Relaxed structures: amorphous Si52Al30Y18 oxynitride with 22% N

A learned potential made each cell by melting and quenching, and set its density. DFT then relaxed only the atoms.

A cell of the glass (Al9N11O38Si16Y6), relaxed in r2SCAN:
80
Lattice="10.0694 0 0 0 10.0694 0 0 0 10.0694" pbc="T T T"
O 5.38 4.796 0.298
O 6.358 10.05 0.541
Si 5.383 8.761 0.631
O 9.494 10.048 0.623
N 1.407 1.98 0.728
O 2.826 4.17 0.917
O 9.61 6.483 1.016
O 6.312 2.544 1.128
Si 0.818 0.488 1.308
O 1.834 9.36 1.3
O 6.318 7.602 1.407
Si 5.852 3.995 1.665
Si 1.918 3.221 1.842
O 4.282 8.707 1.835
Y 8.635 2.631 1.97
Y 8.118 8.982 2.04
O 7.353 4.634 2.188
Si 0.352 5.84 2.243
N 0.492 4.094 2.339
N 1.817 6.666 2.535
Al 2.646 8.45 2.535
O 0.456 1.039 2.871
O 4.943 4.052 2.978
O 7.788 1.004 3.07
Al 5.457 7.694 3.179
N 2.573 2.488 3.294
Si 7.737 5.366 3.645
N 9.334 6.037 3.619
O 9.518 8.69 3.578
O 6.353 9.141 3.745
O 5.226 1.457 3.823
Si 1.777 1.088 3.918
O 3.837 7.283 3.896
Si 6.555 0.664 4.1
Al 4.25 2.854 4.118
Si 2.474 6.378 4.057
N 6.615 6.53 4.184
N 2.398 9.596 4.162
O 8.056 4.059 4.612
Si 9.664 7.447 4.553
Y 0.711 3.821 4.674
O 2.555 4.999 4.888
N 1.25 7.209 5.135
O 1.314 1.721 5.414
Si 2.025 8.65 5.542
O 7.036 0.938 5.655
Si 6.973 7.077 5.783
O 8.549 7.637 5.792
O 4.187 2.803 5.938
Al 8.347 4.477 6.334
O 0.006 4.906 6.391
O 3.158 8.051 6.613
O 0.992 9.415 6.561
O 7.101 5.712 6.737
O 5.923 7.973 6.686
Al 1.836 0.841 6.858
Si 7.256 1.562 7.141
O 3.648 0.511 7.197
N 8.337 2.896 7.218
Y 1.879 6.014 7.219
Si 4.287 2.144 7.419
Al 4.509 8.841 7.419
N 5.833 1.949 8.085
O 7.831 0.43 8.169
O 1.036 1.115 8.359
O 3.834 5.69 8.392
Y 9.515 9.182 8.407
O 0.503 7.093 8.463
N 3.167 2.857 8.559
Si 8.941 3.412 8.72
Y 6.184 6.334 8.753
O 0.512 3.612 8.868
O 8.379 4.93 9.013
O 8.006 7.625 9.105
Si 1.622 2.414 9.167
O 4.908 8.395 9.156
Al 9.26 6.421 9.405
Al 3.78 4.392 9.554
Al 6.7 1.505 9.725
O 8.378 2.398 9.869

A cell of the glass (Al10N11O38Si16Y5), relaxed in r2SCAN:
80
Lattice="10.0333 0 0 0 10.0333 0 0 0 10.0333" pbc="T T T"
Si 4.59 6.058 0.04
O 7.15 2.958 0.131
O 5.863 7.108 0.113
O 4.32 9.844 0.416
Si 0.37 7.747 0.535
O 0.523 9.331 0.542
O 8.776 7.493 0.776
O 2.189 1.164 1.189
Al 7.857 1.769 1.209
O 7.491 0.052 1.336
O 3.874 5.548 1.431
Y 5.037 3.56 1.503
O 1.103 4.134 1.82
O 1.062 7.218 1.923
O 8.929 2.865 2.117
Al 8.233 8.69 2.052
O 6.48 5.102 2.161
O 6.337 2.049 2.461
Y 5.53 9.826 2.511
O 6.804 7.831 2.599
Si 2.209 0.757 2.714
Si 0.32 3.131 2.832
Y 2.424 5.454 3.135
O 2.145 9.219 3.091
Si 6.852 6.249 3.189
O 3.712 1.15 3.308
Si 0.858 8.241 3.269
N 1.024 1.693 3.386
N 9.387 8.951 3.413
O 3.648 3.687 3.728
N 8.376 5.95 3.888
Al 6.77 2.232 4.149
O 7.185 0.529 4.312
O 5.765 6.384 4.39
N 0.311 3.81 4.452
N 0.978 7.136 4.534
Si 3.702 2.298 4.58
O 5.191 9.062 4.712
Si 8.816 4.598 4.812
O 3.443 7.019 4.875
Al 8.778 9.995 4.862
O 7.729 3.394 5.022
O 5.243 1.993 5.129
Si 0.84 2.115 5.063
Al 9.23 7.07 5.096
Si 4.985 7.507 5.241
N 9.585 1.331 5.748
N 2.454 1.924 5.698
Si 2.099 7.397 5.796
Al 5.756 0.35 5.961
O 8.667 8.502 6.016
O 9.216 5.517 6.171
O 2.175 8.891 6.369
O 5.311 7.498 6.78
Al 8.318 2.236 6.903
N 1.771 6.156 6.886
Al 2.673 0.462 6.958
N 7.283 0.541 7.04
O 4.421 0.223 7.14
Al 0.531 4.775 7.142
Si 8.234 9.269 7.484
O 7.007 3.329 7.584
O 9.671 3.322 7.609
O 9.645 9.654 8.187
O 7.473 8.174 8.429
Si 2.071 6.222 8.547
Y 4.987 8.609 8.563
N 2.088 0.692 8.733
O 1.414 4.706 8.818
Si 6.819 4.026 8.981
N 3.507 6.829 9.094
O 0.784 7.046 9.231
Si 0.49 0.39 9.32
O 7.968 5.232 9.265
O 5.378 4.702 9.454
Al 7.538 6.903 9.625
O 9.559 1.577 9.944
Y 9.812 3.736 9.9
Si 3.267 1.03 9.989
O 4.098 2.383 10.007

A cell of the glass (Al9N11O38Si16Y6), relaxed in r2SCAN:
80
Lattice="10.0694 0 0 0 10.0694 0 0 0 10.0694" pbc="T T T"
O 1.566 3.55 0
O 5.4 3.69 0.322
O 9.182 2.792 0.511
O 2.132 6.471 0.548
N 7.014 1.417 0.572
O 4.412 8.49 0.57
Si 5.059 7.006 0.662
Si 5.471 2.079 0.756
Y 2.428 1.559 1.013
Si 0.366 3.631 1.094
O 6.679 7.008 1.091
N 9.788 7.767 1.06
O 9.836 5.085 1.446
Si 8.323 1.91 1.607
N 4.497 6.085 1.944
O 9.313 0.658 2.001
O 4.551 2.378 2.083
Al 0.169 9.271 2.119
Al 2.638 6.015 2.196
O 1.019 2.757 2.321
Al 4.668 4.22 2.279
Si 9.746 6.491 2.255
O 1.839 9.906 2.257
Al 6.475 6.398 2.818
O 3.001 4.364 2.972
N 8.144 2.727 3.077
N 1.167 6.648 3.145
O 8.353 6.588 3.147
O 6.154 4.572 3.282
O 4.458 9.865 3.379
O 7.292 9.735 3.666
Al 2.772 10.022 3.798
O 10.063 8.905 3.916
Si 5.801 9.312 4.02
O 5.948 7.622 4.064
Y 9.826 1.618 4.194
Al 2.124 3.347 4.168
Si 7.185 3.551 4.203
O 2.137 1.533 4.327
Si 1.089 7.715 4.469
O 0.45 3.736 4.64
O 2.441 8.566 4.783
Y 8.156 8.102 5.035
O 6.462 2.404 5.114
N 7.854 4.706 5.367
Al 9.687 4.958 5.555
O 2.914 3.823 5.733
N 0.22 6.885 5.717
O 5.751 9.651 5.686
O 8.502 0.202 6.09
Al 6.756 1.029 6.133
O 5.175 5.47 6.13
Si 3.67 4.954 6.61
Si 6.857 5.444 6.578
Y 4.768 7.82 6.728
O 0.077 1.979 6.854
N 2.784 6.362 6.927
N 7.146 7.099 6.884
Si 1.098 6.387 7.14
O 0.418 4.858 7.189
Si 9.62 0.532 7.29
O 0.865 9.596 7.282
O 6.709 1.531 7.809
Y 1.681 3.139 7.86
O 3.925 4.093 8.01
O 6.854 4.678 8.025
N 3.684 9.285 8.082
Si 2.095 9.753 8.39
O 0.437 7.011 8.56
O 8.844 0.282 8.73
O 2.026 1.234 8.893
Al 5.354 4.619 8.901
Si 7.247 0.642 9.046
N 6.388 9.234 9.023
Y 7.671 7.389 9.075
O 5.185 6.387 9.207
Si 4.746 9.5 9.386
O 1.591 8.991 9.752
O 4.497 0.997 10.028
Si 1.039 7.486 10.034

A cell of the glass (Al9N10O38Si16Y5), relaxed in r2SCAN:
78
Lattice="9.9695 0 0 0 9.9695 0 0 0 9.9695" pbc="T T T"
O 2.807 2.657 0.017
O 8.55 5.62 0.038
O 3.802 8.082 0.053
Si 1.328 2.017 0.25
O 6.971 0.509 0.302
Y 2.485 6.44 0.347
O 7.778 3.015 0.838
O 1.599 0.595 0.987
N 5.098 2.36 1.013
Si 6.647 1.813 1.252
O 0.857 3.165 1.38
Al 0.216 9.489 1.354
Y 4.825 9.547 1.519
O 0.861 7.685 1.624
O 9.244 1.116 2.042
Al 9.21 2.884 2
O 3.785 5.455 2.002
Y 3.132 3.293 2.417
N 8.732 8.753 2.449
O 5.091 7.732 2.611
O 8.875 5.922 2.719
Si 9.622 7.366 2.75
N 6.668 1.039 2.823
O 6.391 5.333 2.79
Si 4.973 6.164 2.917
O 3.796 1.025 2.975
Si 8.246 0.25 3.107
N 8.433 3.417 3.537
Si 7.804 5.023 3.568
O 1.638 4.896 3.924
Al 5.61 1.914 4.177
O 4.708 3.484 4.161
O 0.346 7.322 4.216
O 2.064 2.296 4.294
Si 3.035 0.984 4.43
O 4.622 5.983 4.555
N 8.759 0.663 4.687
O 2.235 9.678 4.85
Si 8.414 2.356 4.918
Si 1.258 6.165 4.914
O 7.651 5.377 5.161
O 4.437 1.103 5.34
Al 1.318 3.648 5.307
O 6.824 2.277 5.448
Si 4.258 4.569 5.356
O 2.364 7.028 5.667
O 7.15 8.897 5.92
N 9.574 2.954 6.024
O 2.909 4.062 6.035
O 0.438 5.292 6.03
Al 1.76 8.604 6.09
Si 8.568 9.712 6.178
Al 8.774 4.758 6.527
Y 6.315 6.994 6.46
O 5.163 4.935 6.72
N 9.955 8.902 6.719
Y 5.744 0.657 7.061
O 8.183 6.211 7.428
O 4.896 8.458 7.463
N 8.061 0.734 7.563
Al 9.143 2.255 7.714
N 2.228 8.839 7.939
O 8.2 3.711 8.031
O 4.745 2.889 8.225
Si 4.722 4.553 8.292
Si 0.6 8.678 8.289
Si 3.776 8.918 8.589
O 3.387 5.237 8.826
O 0.297 7.132 8.845
O 0.41 2.092 8.927
Si 8.645 6.756 8.897
N 4.389 0.458 9.05
O 7.641 8.024 9.021
Al 8.032 9.711 9.134
O 5.974 4.994 9.188
Al 7.52 4.321 9.538
O 9.759 9.484 9.536
Si 4.272 2.035 9.557

A cell of the glass (Al9N11O38Si16Y6), relaxed in r2SCAN:
80
Lattice="10.0694 0 0 0 10.0694 0 0 0 10.0694" pbc="T T T"
Si 6.988 1.124 0.224
N 8.66 0.625 0.355
O 2.457 8.222 0.446
N 6.488 6.993 0.497
O 8.303 5.018 0.584
O 9.652 7.762 0.631
Si 2.079 4.605 0.69
O 5.322 4.529 1.22
O 1.192 0.259 1.513
O 6.223 1.334 1.617
O 1.071 5.467 1.593
Si 5.723 6.056 1.721
Si 9.623 0.564 1.773
O 2.77 3.54 1.78
Si 2.241 9.1 1.812
Al 0.465 6.994 1.965
O 4.533 7.023 2.251
Y 7.736 7.999 2.268
O 9.434 1.984 2.581
Y 4.993 2.717 2.588
O 3.637 9.41 2.611
Y 8.635 4.628 2.681
O 6.841 5.967 2.883
O 1.473 8.115 2.879
O 9.179 9.544 2.934
O 9.309 6.741 3.174
Si 2.315 3.611 3.42
Si 4.572 8.21 3.375
O 6.082 8.911 3.569
O 6.663 3.321 3.82
O 3.094 2.167 3.877
N 0.738 3.706 3.905
O 3.303 4.793 3.887
Si 10.015 2.271 4.12
O 0.763 0.984 4.728
Y 0.261 8.71 4.764
N 4.267 7.553 4.851
O 8.727 2.468 5.075
Si 7.114 2.535 5.163
Al 3.646 5.891 5.17
O 6.423 1.046 5.292
Al 2.476 1.179 5.291
Al 6.522 9.318 5.293
O 8.087 8.474 5.631
O 2.468 9.562 5.795
O 6.871 6 6.123
O 2.321 6.705 6.146
O 9.917 6.445 6.202
Al 3.578 8.318 6.368
O 3.363 2.115 6.528
N 4.363 4.828 6.496
N 6.666 3.274 6.649
Al 8.265 6.919 6.571
O 5.346 9.221 6.706
Si 6.022 4.866 6.907
Si 1.178 5.959 7.053
Si 3.331 3.654 7.185
N 1.689 4.268 7.265
Y 5.501 1.366 7.58
O 8.057 1.165 7.677
Al 7.864 2.885 8.019
O 9.215 3.938 8.129
O 0.635 1.754 8.202
O 3.686 7.784 8.21
Si 0.642 3.355 8.345
O 9.963 9.092 8.3
N 8.254 7.021 8.471
Al 9.427 0.619 8.63
O 4.112 3.201 8.603
N 6.188 5.241 8.597
N 1.095 6.759 8.601
Y 5.908 8.095 8.663
Si 9.758 7.686 9.046
Si 2.641 7.077 9.316
O 6.078 0.036 9.392
O 6.763 2.496 9.388
Al 4.756 4.577 9.549
Si 7.471 5.897 9.581
O 1.179 3.647 9.844
N 3.222 5.58 9.903

A cell of the glass (Al9N10O38Si16Y5), relaxed in r2SCAN:
78
Lattice="9.9695 0 0 0 9.9695 0 0 0 9.9695" pbc="T T T"
O 6.207 2.275 0.272
O 0.084 0.737 0.362
O 2.611 0.072 0.622
Si 9.25 4.716 0.723
Al 5.996 8.547 0.818
O 6.863 0.195 0.993
Al 3.013 8.335 1.104
O 1.723 2.568 1.196
O 5.13 4.468 1.186
Y 2.896 4.491 1.561
O 7.097 7.432 1.642
O 8.129 4.051 1.738
Y 8.349 1.568 1.789
O 0.474 5.083 1.845
O 2.939 6.679 2.025
Al 1.989 0.891 2.094
O 4.748 8.749 2.209
N 1.795 8.758 2.857
O 0.333 0.918 3.026
O 3.306 1.412 3.049
Y 6.482 4.254 3.148
Si 7.753 7.593 3.091
O 5.84 2.237 3.229
O 8.853 8.792 3.194
Al 9.966 5.402 3.521
Si 2.528 7.345 3.506
O 8.396 6.183 3.604
Si 0.404 9.344 3.638
O 3.021 4.21 3.691
Si 4.952 8.57 3.814
Si 4.609 1.493 3.933
O 6.461 7.843 4.129
O 1.347 6.394 4.273
O 5.054 0.055 4.53
O 7.958 3.351 4.514
N 3.865 7.497 4.531
O 0.231 4.358 5.01
O 5.22 4.638 5.021
Si 3.725 3.966 5.1
O 0.583 9.122 5.225
O 4.083 2.336 5.346
Si 8.992 3.396 5.712
Al 1.332 5.502 5.908
Y 5.555 6.528 5.964
O 9.404 1.86 6.206
N 2.786 4.494 6.466
O 7.8 9.601 6.561
Al 0.97 8.535 6.789
O 5.436 8.474 7.027
Si 8.807 0.714 7.228
N 8.741 4.245 7.194
N 0.551 6.662 7.192
N 7.545 6.9 7.201
Si 7.027 8.479 7.479
Y 3.625 1.767 7.6
Si 8.84 5.968 7.746
O 4.064 6.43 7.718
O 2.541 9.069 7.654
O 0.041 9.676 7.85
Si 3.404 4.952 8.047
Al 4.075 8.212 8.149
N 7.849 1.597 8.37
Si 8.214 3.288 8.55
O 5.1 0.72 8.587
O 1.665 1.675 8.618
N 4.362 3.685 8.623
O 6.968 9.036 9.011
O 6.998 4.269 9.071
Al 1.005 6.503 9.094
O 2.261 5.247 9.217
Al 1.372 9.729 9.271
Si 6.538 0.839 9.368
N 9.272 5.909 9.456
N 9.479 3.257 9.769
Si 5.614 3.718 9.784
O 1.562 7.972 9.817
Si 0.79 2.169 9.895
O 4.459 8.121 9.862
